Relaxed structures from a DFT study of interstitial F at the ⟨100⟩ edge dislocation in W (Im-3m)

They can include metastable forms and reference structures, such as a clean host or a free molecule. Learned potentials proposed many of the starting structures, and made any amorphous part.

The host after the guest has left (W588), relaxed in PBEsol with the first 376 atoms held:
588
Lattice="33.445 0 0 0.0809 31.2054 2.2307 0 0 8.9226" pbc="T T T"
W 2.45 0.112 2.232
W 5.795 0.27 2.232
W 12.425 0.322 2.232
W 9.115 0.389 2.233
W 30.802 2.045 2.232
W 0.664 2.185 2.232
W 3.999 2.333 2.232
W 14.274 2.309 2.232
W 7.396 2.539 2.232
W 10.779 2.627 2.232
W 19.402 4.161 2.232
W 29.096 4.163 2.231
W 16.137 4.323 2.232
W 32.348 4.284 2.231
W 2.171 4.414 2.232
W 12.809 4.541 2.233
W 5.481 4.56 2.232
W 8.957 4.834 2.232
W 21.084 6.326 2.231
W 24.266 6.288 2.231
W 27.449 6.329 2.231
W 17.896 6.437 2.232
W 30.641 6.422 2.231
W 0.392 6.541 2.232
W 14.69 6.59 2.232
W 3.595 6.667 2.232
W 11.393 6.681 2.233
W 6.807 6.814 2.232
W 22.718 8.534 2.231
W 25.854 8.534 2.232
W 19.59 8.608 2.232
W 28.993 8.598 2.231
W 16.487 8.743 2.232
W 32.126 8.707 2.232
W 1.792 8.837 2.232
W 13.454 8.913 2.232
W 4.85 8.987 2.232
W 7.802 9.185 2.233
W 10.563 9.183 2.232
W 21.205 10.814 2.231
W 24.3 10.77 2.231
W 27.401 10.803 2.231
W 18.135 10.932 2.232
W 30.495 10.9 2.231
W 0.12 11.032 2.232
W 15.109 11.109 2.232
W 3.159 11.185 2.232
W 12.132 11.34 2.232
W 6.156 11.366 2.233
W 9.147 11.52 2.232
W 22.769 13.034 2.231
W 25.846 13.027 2.231
W 19.71 13.134 2.232
W 28.918 13.105 2.231
W 31.969 13.237 2.232
W 16.683 13.304 2.232
W 1.557 13.392 2.232
W 13.679 13.516 2.232
W 4.576 13.559 2.232
W 7.603 13.698 2.233
W 10.657 13.694 2.232
W 30.408 15.446 2.232
W 33.437 15.603 2.232
W 15.21 15.702 2.232
W 3.022 15.76 2.233
W 6.063 15.893 2.233
W 9.124 15.944 2.233
W 12.184 15.875 2.233
W 1.46 17.969 2.232
W 4.512 18.101 2.233
W 13.72 18.072 2.232
W 7.584 18.179 2.233
W 10.661 18.172 2.233
W 2.935 20.306 2.233
W 6.028 20.403 2.233
W 9.13 20.437 2.233
W 12.224 20.392 2.233
W 1.303 22.499 2.233
W 4.436 22.608 2.233
W 7.576 22.673 2.232
W 10.712 22.672 2.233
W 2.789 24.784 2.233
W 5.981 24.877 2.233
W 9.164 24.918 2.233
W 12.345 24.88 2.233
W 1.082 26.922 2.233
W 4.334 27.044 2.233
W 7.571 27.131 2.233
W 10.794 27.138 2.233
W 2.628 29.161 2.232
W 5.926 29.295 2.233
W 12.462 29.318 2.232
W 9.198 29.371 2.233
W 0.782 0.036 4.463
W 4.119 0.189 4.463
W 14.101 0.205 4.463
W 7.46 0.346 4.463
W 10.766 0.388 4.463
W 32.454 2.115 4.462
W 15.971 2.182 4.463
W 2.324 2.257 4.463
W 5.684 2.424 4.463
W 12.457 2.529 4.462
W 9.075 2.605 4.463
W 27.475 4.113 4.462
W 17.77 4.238 4.462
W 30.719 4.221 4.462
W 0.532 4.348 4.462
W 14.488 4.428 4.463
W 3.808 4.481 4.462
W 7.179 4.674 4.463
W 10.594 4.912 4.462
W 22.674 6.297 4.462
W 25.855 6.3 4.462
W 19.489 6.374 4.462
W 29.042 6.37 4.462
W 16.29 6.512 4.463
W 32.237 6.48 4.462
W 1.988 6.603 4.462
W 5.187 6.731 4.463
W 13.061 6.655 4.463
W 8.479 6.904 4.462
W 24.284 8.525 4.462
W 21.151 8.563 4.462
W 27.423 8.559 4.462
W 30.56 8.65 4.462
W 18.032 8.67 4.462
W 0.24 8.77 4.463
W 14.951 8.826 4.463
W 3.329 8.908 4.463
W 11.968 9.009 4.462
W 6.335 9.067 4.464
W 9.197 9.36 4.463
W 22.75 10.782 4.462
W 25.85 10.777 4.462
W 28.95 10.845 4.462
W 19.666 10.865 4.462
W 16.614 11.014 4.463
W 32.033 10.962 4.462
W 1.644 11.107 4.463
W 13.614 11.212 4.463
W 4.661 11.273 4.463
W 7.637 11.475 4.463
W 10.658 11.481 4.463
W 24.307 13.019 4.462
W 21.236 13.073 4.462
W 27.384 13.057 4.462
W 18.192 13.211 4.462
W 30.446 13.166 4.462
W 0.043 13.313 4.463
W 15.179 13.408 4.463
W 3.068 13.475 4.463
W 6.085 13.639 4.463
W 12.176 13.619 4.463
W 9.13 13.722 4.463
W 31.923 15.524 4.463
W 16.715 15.603 4.463
W 1.507 15.683 4.463
W 4.54 15.831 4.463
W 13.7 15.797 4.463
W 7.59 15.933 4.464
W 10.656 15.926 4.463
W 33.387 17.894 4.463
W 2.984 18.04 4.463
W 12.194 18.133 4.463
W 6.046 18.15 4.464
W 9.123 18.187 4.464
W 1.396 20.244 4.463
W 4.48 20.361 4.463
W 7.579 20.429 4.463
W 10.68 20.424 4.464
W 2.869 22.557 4.463
W 6.007 22.647 4.463
W 12.279 22.643 4.463
W 9.146 22.681 4.463
W 1.193 24.726 4.463
W 4.387 24.836 4.464
W 7.574 24.906 4.463
W 10.756 24.91 4.463
W 2.711 26.986 4.463
W 5.955 27.093 4.463
W 9.185 27.148 4.463
W 12.408 27.104 4.463
W 0.975 29.091 4.463
W 4.28 29.231 4.463
W 7.566 29.345 4.463
W 10.829 29.363 4.463
W 32.647 31.17 4.463
W 2.45 0.112 6.693
W 5.795 0.27 6.694
W 12.425 0.322 6.694
W 9.115 0.389 6.694
W 30.802 2.045 6.693
W 0.664 2.185 6.693
W 3.999 2.333 6.693
W 14.274 2.309 6.694
W 7.396 2.539 6.694
W 10.779 2.627 6.694
W 19.402 4.161 6.693
W 29.096 4.163 6.693
W 16.137 4.323 6.693
W 32.348 4.284 6.693
W 2.171 4.414 6.693
W 12.809 4.541 6.694
W 5.481 4.56 6.694
W 8.957 4.834 6.694
W 21.084 6.326 6.693
W 24.266 6.288 6.693
W 27.449 6.329 6.693
W 17.896 6.437 6.693
W 30.641 6.422 6.693
W 0.392 6.541 6.693
W 14.69 6.59 6.693
W 3.595 6.667 6.693
W 11.393 6.681 6.694
W 6.807 6.814 6.693
W 22.718 8.534 6.693
W 25.854 8.534 6.693
W 19.59 8.608 6.693
W 28.993 8.598 6.693
W 16.487 8.743 6.693
W 32.126 8.707 6.693
W 1.792 8.837 6.693
W 13.454 8.913 6.693
W 4.85 8.987 6.694
W 7.802 9.185 6.694
W 10.563 9.183 6.694
W 21.205 10.814 6.693
W 24.3 10.77 6.692
W 27.401 10.803 6.693
W 18.135 10.932 6.693
W 30.495 10.9 6.693
W 0.12 11.032 6.693
W 15.109 11.109 6.693
W 3.159 11.185 6.693
W 12.132 11.34 6.693
W 6.156 11.366 6.694
W 9.147 11.52 6.694
W 22.769 13.034 6.693
W 25.846 13.027 6.693
W 19.71 13.134 6.693
W 28.918 13.105 6.693
W 31.969 13.237 6.693
W 16.683 13.304 6.693
W 1.557 13.392 6.693
W 13.679 13.516 6.694
W 4.576 13.559 6.694
W 7.603 13.698 6.694
W 10.657 13.694 6.694
W 30.408 15.446 6.693
W 33.437 15.603 6.694
W 15.21 15.702 6.693
W 3.022 15.76 6.694
W 6.063 15.893 6.694
W 9.124 15.944 6.694
W 12.184 15.875 6.694
W 1.46 17.969 6.694
W 4.512 18.101 6.694
W 13.72 18.072 6.694
W 7.584 18.179 6.694
W 10.661 18.172 6.694
W 2.935 20.306 6.694
W 6.028 20.403 6.694
W 9.13 20.437 6.694
W 12.224 20.392 6.694
W 1.303 22.499 6.694
W 4.436 22.608 6.694
W 7.576 22.673 6.694
W 10.712 22.672 6.694
W 2.789 24.784 6.694
W 5.981 24.877 6.694
W 9.164 24.918 6.694
W 12.345 24.88 6.694
W 1.082 26.922 6.694
W 4.334 27.044 6.694
W 7.571 27.131 6.694
W 10.794 27.138 6.694
W 2.628 29.161 6.694
W 5.926 29.295 6.694
W 12.462 29.318 6.694
W 9.198 29.371 6.694
W 0.782 0.036 8.924
W 4.119 0.189 8.924
W 14.101 0.205 8.925
W 7.46 0.346 8.925
W 10.766 0.388 8.925
W 32.454 2.115 8.924
W 15.971 2.182 8.924
W 2.324 2.257 8.924
W 5.684 2.424 8.925
W 12.457 2.529 8.924
W 9.075 2.605 8.925
W 27.475 4.113 8.924
W 17.77 4.238 8.924
W 30.719 4.221 8.924
W 0.532 4.348 8.924
W 14.488 4.428 8.925
W 3.808 4.481 8.924
W 7.179 4.674 8.924
W 10.594 4.912 8.924
W 22.674 6.297 8.924
W 25.855 6.3 8.924
W 19.489 6.374 8.924
W 29.042 6.37 8.923
W 16.29 6.512 8.924
W 32.237 6.48 8.924
W 1.988 6.603 8.924
W 5.187 6.731 8.925
W 13.061 6.655 8.925
W 8.479 6.904 8.924
W 24.284 8.525 8.924
W 21.151 8.563 8.924
W 27.423 8.559 8.924
W 30.56 8.65 8.924
W 18.032 8.67 8.924
W 0.24 8.77 8.924
W 14.951 8.826 8.924
W 3.329 8.908 8.924
W 11.968 9.009 8.924
W 6.335 9.067 8.925
W 9.196 9.36 8.925
W 22.75 10.782 8.924
W 25.85 10.777 8.924
W 28.95 10.845 8.924
W 19.666 10.865 8.924
W 16.614 11.014 8.925
W 32.033 10.962 8.924
W 1.644 11.107 8.925
W 13.614 11.212 8.924
W 4.661 11.273 8.925
W 7.637 11.475 8.925
W 10.658 11.481 8.925
W 24.307 13.019 8.924
W 21.236 13.073 8.924
W 27.384 13.057 8.924
W 18.192 13.211 8.924
W 30.446 13.166 8.924
W 0.043 13.313 8.925
W 15.179 13.408 8.924
W 3.068 13.475 8.924
W 6.085 13.639 8.925
W 12.176 13.619 8.925
W 9.13 13.722 8.925
W 31.923 15.524 8.924
W 16.715 15.603 8.924
W 1.507 15.683 8.924
W 4.54 15.831 8.924
W 13.7 15.797 8.924
W 7.59 15.933 8.924
W 10.656 15.926 8.924
W 33.387 17.894 8.923
W 2.984 18.04 8.924
W 12.194 18.133 8.924
W 6.046 18.15 8.924
W 9.123 18.187 8.924
W 1.396 20.244 8.924
W 4.48 20.361 8.924
W 7.579 20.429 8.924
W 10.68 20.424 8.924
W 2.869 22.557 8.924
W 6.007 22.647 8.924
W 12.279 22.643 8.924
W 9.146 22.681 8.924
W 1.193 24.726 8.924
W 4.387 24.836 8.924
W 7.574 24.906 8.924
W 10.756 24.91 8.924
W 2.711 26.986 8.924
W 5.955 27.093 8.924
W 9.185 27.148 8.924
W 12.408 27.104 8.924
W 0.975 29.091 8.924
W 4.28 29.231 8.924
W 7.566 29.345 8.924
W 10.829 29.363 8.924
W 32.647 31.17 8.924
W 15.82 0.064 2.234
W 24.236 1.839 2.24
W 20.968 1.902 2.237
W 27.504 1.903 2.236
W 17.653 2.073 2.234
W 22.639 4.072 2.234
W 25.862 4.074 2.233
W 21.248 15.334 2.227
W 24.306 15.263 2.224
W 27.368 15.313 2.227
W 18.221 15.505 2.23
W 22.777 17.519 2.217
W 25.83 17.509 2.218
W 28.856 17.645 2.224
W 19.756 17.694 2.224
W 31.874 17.814 2.23
W 16.749 17.903 2.23
W 24.295 19.702 2.202
W 27.283 19.837 2.219
W 21.308 19.868 2.215
W 30.277 20.02 2.226
W 18.325 20.097 2.226
W 33.311 20.174 2.231
W 15.295 20.274 2.231
W 22.907 22.049 2.173
W 25.652 22.037 2.203
W 28.591 22.219 2.225
W 19.991 22.285 2.225
W 31.641 22.37 2.231
W 16.947 22.463 2.231
W 13.841 22.599 2.232
W 29.844 24.539 2.238
W 18.736 24.615 2.24
W 33.039 24.667 2.235
W 15.535 24.771 2.234
W 27.946 26.644 2.245
W 31.255 26.793 2.234
W 17.306 26.885 2.236
W 14.031 27.046 2.233
W 26.017 28.656 2.242
W 19.164 28.907 2.239
W 29.422 28.866 2.237
W 32.761 29.021 2.233
W 15.775 29.138 2.235
W 24.31 30.821 2.249
W 20.99 30.919 2.241
W 27.624 30.918 2.235
W 17.605 31.148 2.235
W 30.973 31.092 2.233
W 26.632 24.41 2.26
W 21.986 24.47 2.29
W 24.316 26.394 2.294
W 20.64 26.673 2.257
W 22.599 28.647 2.26
W 24.303 17.483 4.446
W 22.78 19.723 4.437
W 25.803 19.727 4.437
W 24.243 21.845 4.426
W 27.104 22.132 4.442
W 21.473 22.183 4.44
W 22.605 1.854 4.47
W 25.866 1.854 4.468
W 19.314 1.98 4.465
W 29.147 1.969 4.465
W 21.023 4.109 4.464
W 24.249 4.06 4.465
W 22.774 15.281 4.456
W 25.84 15.271 4.456
W 19.731 15.41 4.459
W 28.891 15.372 4.459
W 21.258 17.587 4.453
W 27.348 17.564 4.453
W 30.364 17.73 4.458
W 18.254 17.799 4.458
W 15.239 17.995 4.462
W 28.777 19.93 4.452
W 19.822 19.991 4.453
W 31.789 20.101 4.46
W 16.817 20.192 4.46
W 13.764 20.341 4.463
W 30.102 22.298 4.46
W 18.48 22.374 4.461
W 33.189 22.438 4.463
W 15.399 22.537 4.463
W 24.897 24.322 4.489
W 20.348 24.524 4.485
W 28.224 24.471 4.482
W 31.435 24.605 4.464
W 17.141 24.695 4.465
W 13.941 24.834 4.464
W 22.607 26.395 4.501
W 26.222 26.533 4.484
W 29.607 26.719 4.472
W 18.969 26.779 4.473
W 32.893 26.859 4.465
W 15.666 26.969 4.465
W 24.314 28.582 4.49
W 20.928 28.736 4.48
W 27.73 28.769 4.477
W 31.097 28.947 4.466
W 17.465 29.026 4.468
W 14.113 29.237 4.464
W 22.657 30.846 4.478
W 25.962 30.846 4.477
W 19.315 31.021 4.469
W 29.302 31.008 4.468
W 25.667 21.996 6.632
W 15.82 0.064 6.695
W 24.237 1.837 6.7
W 20.967 1.905 6.698
W 27.505 1.904 6.697
W 17.652 2.074 6.694
W 22.639 4.073 6.696
W 25.862 4.074 6.695
W 21.248 15.332 6.688
W 24.307 15.263 6.687
W 27.368 15.311 6.689
W 18.221 15.504 6.692
W 22.776 17.514 6.682
W 25.83 17.505 6.68
W 28.858 17.643 6.688
W 19.753 17.69 6.687
W 31.874 17.814 6.691
W 16.749 17.902 6.691
W 24.294 19.679 6.661
W 27.285 19.83 6.676
W 21.305 19.86 6.681
W 30.276 20.019 6.689
W 18.325 20.095 6.689
W 33.311 20.175 6.693
W 15.295 20.275 6.692
W 22.886 22 6.659
W 28.592 22.217 6.688
W 19.987 22.282 6.686
W 31.641 22.37 6.692
W 16.945 22.463 6.693
W 13.841 22.598 6.694
W 26.594 24.401 6.718
W 22.013 24.452 6.717
W 29.836 24.537 6.699
W 18.741 24.612 6.7
W 33.038 24.667 6.694
W 15.536 24.77 6.696
W 27.936 26.624 6.708
W 20.651 26.651 6.701
W 31.255 26.792 6.697
W 17.305 26.883 6.698
W 14.03 27.046 6.695
W 22.623 28.621 6.706
W 25.987 28.625 6.718
W 19.172 28.902 6.7
W 29.414 28.86 6.701
W 32.761 29.021 6.695
W 15.776 29.138 6.695
W 24.309 30.815 6.707
W 20.995 30.917 6.702
W 27.62 30.915 6.704
W 17.607 31.146 6.696
W 30.972 31.09 6.696
W 24.299 26.312 6.784
W 24.3 21.889 8.847
W 22.604 1.854 8.929
W 25.867 1.854 8.929
W 19.314 1.981 8.928
W 29.147 1.97 8.925
W 21.023 4.109 8.926
W 24.249 4.061 8.926
W 22.774 15.282 8.918
W 25.84 15.273 8.918
W 19.732 15.412 8.921
W 28.891 15.373 8.921
W 24.303 17.489 8.91
W 21.261 17.594 8.913
W 27.347 17.566 8.913
W 30.364 17.731 8.921
W 18.253 17.799 8.921
W 15.239 17.995 8.923
W 25.802 19.733 8.903
W 22.791 19.75 8.903
W 28.774 19.934 8.914
W 19.823 19.991 8.915
W 31.788 20.099 8.921
W 16.818 20.192 8.921
W 13.764 20.341 8.924
W 27.103 22.146 8.905
W 21.484 22.188 8.901
W 30.107 22.295 8.923
W 18.484 22.375 8.923
W 33.191 22.438 8.924
W 15.4 22.538 8.924
W 20.358 24.525 8.936
W 28.249 24.471 8.933
W 31.44 24.603 8.926
W 17.143 24.696 8.927
W 13.942 24.834 8.925
W 26.136 26.434 8.947
W 22.506 26.46 8.95
W 29.611 26.72 8.931
W 18.973 26.779 8.932
W 32.893 26.858 8.926
W 15.667 26.97 8.927
W 20.914 28.747 8.934
W 27.696 28.735 8.932
W 31.096 28.948 8.926
W 17.466 29.026 8.926
W 14.113 29.237 8.925
W 22.657 30.843 8.933
W 25.961 30.846 8.931
W 19.312 31.026 8.929
W 29.294 31.001 8.928
W 24.308 28.59 8.961
W 24.309 24.364 9.653

The defect in the perfect supercell (FW252), relaxed in PBEsol with the first 28 atoms held:
253
Lattice="22.0824 0 0 11.0412 20.0759 0 0 0 8.9226" pbc="T T T"
W 9.464 4.461 0
W 7.887 6.692 0
W 11.041 6.692 0
W 15.773 8.923 0
W 20.505 11.153 0
W 23.66 11.153 0
W 22.082 13.384 0
W 11.041 4.461 2.231
W 9.464 6.692 2.231
W 12.619 6.692 2.231
W 26.814 8.923 2.231
W 18.928 11.153 2.231
W 22.082 11.153 2.231
W 20.505 13.384 2.231
W 9.464 4.461 4.461
W 7.887 6.692 4.461
W 11.041 6.692 4.461
W 15.773 8.923 4.461
W 20.505 11.153 4.461
W 23.66 11.153 4.461
W 22.082 13.384 4.461
W 11.041 4.461 6.692
W 9.464 6.692 6.692
W 12.619 6.692 6.692
W 26.814 8.923 6.692
W 18.928 11.153 6.692
W 22.082 11.153 6.692
W 20.505 13.384 6.692
W 3.183 0.007 0.001
W 6.32 0.002 0.001
W 12.614 0.002 0
W 18.879 0.012 0.008
W 4.744 2.239 0.003
W 7.893 2.233 0.001
W 11.041 2.232 -0.001
W 14.19 2.234 -0.001
W 1.611 2.269 0.014
W 3.168 4.479 0.001
W 6.315 4.464 0.001
W 12.616 4.463 -0.001
W 22.082 4.473 0.002
W 4.735 6.696 0
W 17.349 6.697 0
W 23.662 6.7 0
W 6.309 8.922 0.001
W 9.465 8.92 0
W 12.619 8.92 0
W 18.927 8.925 0
W 22.081 8.926 0
W 25.237 8.924 0.001
W 7.885 11.146 0.001
W 14.198 11.148 0.001
W 26.812 11.149 0.001
W 9.465 13.373 0.004
W 18.93 13.382 -0.001
W 25.231 13.382 0.002
W 28.379 13.366 0.002
W 20.505 15.613 0
W 23.654 15.612 0.002
W 26.802 15.606 0.004
W 29.936 15.576 0.016
W 12.666 17.833 0.008
W 22.08 17.845 0
W 25.227 17.842 0.003
W 28.364 17.838 0.003
W 0.113 0.163 0.154
W 31.438 17.683 0.157
W 4.744 0.004 2.235
W 7.892 0 2.232
W 11.04 0 2.231
W 14.186 0.001 2.231
W 17.327 0.003 2.22
W 20.496 0.003 2.232
W 3.174 2.246 2.241
W 6.317 2.235 2.233
W 9.465 2.231 2.231
W 12.615 2.232 2.23
W 15.764 2.236 2.225
W 18.921 2.242 2.228
W 4.74 4.47 2.233
W 7.89 4.463 2.232
W 14.192 4.465 2.23
W 17.346 4.468 2.226
W 20.503 4.477 2.225
W 23.667 4.474 2.232
W 6.311 6.694 2.231
W 15.771 6.695 2.229
W 18.926 6.698 2.229
W 22.083 6.699 2.231
W 25.239 6.7 2.234
W 7.887 8.92 2.232
W 11.042 8.919 2.23
W 14.196 8.921 2.229
W 17.35 8.925 2.229
W 20.504 8.926 2.23
W 23.66 8.925 2.231
W 6.307 11.147 2.235
W 9.463 11.147 2.232
W 12.62 11.147 2.229
W 15.775 11.15 2.23
W 25.235 11.152 2.231
W 7.88 13.372 2.233
W 11.044 13.369 2.227
W 14.201 13.377 2.227
W 17.355 13.381 2.23
W 23.656 13.382 2.232
W 26.807 13.376 2.235
W 12.625 15.603 2.23
W 15.782 15.608 2.225
W 18.931 15.613 2.23
W 22.08 15.614 2.231
W 25.23 15.611 2.234
W 28.373 15.6 2.243
W 11.05 17.843 2.233
W 14.219 17.842 2.221
W 17.36 17.845 2.231
W 20.507 17.845 2.231
W 23.655 17.844 2.232
W 26.801 17.842 2.235
W 1.611 0.015 2.264
W 22.089 2.268 2.258
W 9.459 15.578 2.261
W 29.935 17.831 2.264
W 18.896 0.013 4.431
W 20.499 2.266 4.433
W 11.047 15.58 4.435
W 12.651 17.833 4.431
W 0.01 0.005 4.459
W 3.179 0.004 4.472
W 6.32 0.001 4.462
W 9.466 0 4.462
W 12.614 0.001 4.461
W 15.761 0.004 4.457
W 1.584 2.243 4.463
W 4.742 2.236 4.467
W 7.891 2.232 4.462
W 11.04 2.232 4.461
W 14.19 2.235 4.459
W 17.332 2.245 4.451
W 3.16 4.469 4.465
W 6.314 4.465 4.462
W 12.616 4.463 4.46
W 15.766 4.469 4.458
W 18.921 4.473 4.458
W 22.084 4.477 4.466
W 4.734 6.696 4.463
W 14.195 6.694 4.461
W 17.348 6.699 4.458
W 20.504 6.699 4.46
W 23.662 6.698 4.463
W 6.309 8.921 4.462
W 9.464 8.92 4.462
W 12.618 8.92 4.461
W 18.928 8.925 4.461
W 22.083 8.926 4.461
W 25.237 8.925 4.462
W 7.885 11.148 4.463
W 11.042 11.147 4.461
W 14.198 11.148 4.459
W 26.813 11.15 4.463
W 17.352 11.152 4.461
W 9.462 13.369 4.468
W 12.625 13.371 4.459
W 15.78 13.376 4.458
W 18.931 13.382 4.461
W 25.232 13.38 4.463
W 28.386 13.377 4.466
W 14.214 15.601 4.452
W 17.357 15.611 4.459
W 20.506 15.614 4.462
W 23.656 15.613 4.462
W 26.804 15.609 4.468
W 29.963 15.603 4.463
W 15.786 17.842 4.457
W 18.932 17.844 4.461
W 22.08 17.845 4.462
W 25.228 17.844 4.462
W 28.369 17.841 4.473
W 31.538 17.841 4.46
W 20.4 0.155 6.538
W 11.146 17.693 6.539
W 1.625 0.013 6.684
W 4.748 0.001 6.693
W 7.892 0.002 6.693
W 11.04 0 6.693
W 14.186 0.002 6.691
W 17.324 0.005 6.692
W 3.169 2.24 6.693
W 6.317 2.234 6.692
W 9.466 2.232 6.692
W 12.614 2.233 6.691
W 15.762 2.238 6.689
W 22.092 2.245 6.693
W 18.898 2.268 6.677
W 4.738 4.467 6.693
W 7.889 4.463 6.692
W 14.191 4.464 6.691
W 17.338 4.478 6.689
W 20.504 4.473 6.689
W 23.664 4.47 6.695
W 6.311 6.694 6.693
W 15.771 6.696 6.691
W 18.926 6.699 6.69
W 22.084 6.699 6.693
W 25.239 6.699 6.691
W 7.887 8.92 6.692
W 11.042 8.919 6.692
W 14.196 8.922 6.691
W 17.35 8.924 6.691
W 20.505 8.926 6.692
W 23.659 8.925 6.692
W 6.307 11.147 6.692
W 9.462 11.146 6.694
W 12.62 11.146 6.691
W 15.775 11.149 6.692
W 25.235 11.152 6.693
W 7.883 13.376 6.697
W 11.042 13.372 6.69
W 14.208 13.368 6.691
W 17.355 13.381 6.691
W 23.657 13.383 6.693
W 26.809 13.378 6.694
W 9.456 15.602 6.695
W 12.649 15.577 6.677
W 15.784 15.607 6.689
W 18.933 15.612 6.69
W 22.081 15.614 6.693
W 25.23 15.611 6.694
W 28.378 15.605 6.697
W 14.223 17.84 6.69
W 17.361 17.843 6.69
W 20.508 17.844 6.692
W 23.656 17.844 6.694
W 26.799 17.846 6.696
W 29.922 17.83 6.685
F 32.331 18.96 7.817
W 9.466 0 8.922
W 15.757 0.001 8.921
W 17.338 2.24 8.92
W 20.495 2.245 8.92
W 15.768 4.467 8.921
W 18.923 4.469 8.919
W 14.194 6.694 8.921
W 20.504 6.7 8.92
W 11.042 11.146 8.921
W 17.352 11.152 8.921
W 12.623 13.377 8.92
W 15.778 13.379 8.921
W 11.05 15.602 8.921
W 14.207 15.606 8.919
W 17.356 15.612 8.921
W 15.789 17.846 8.92
W 18.932 17.844 8.922
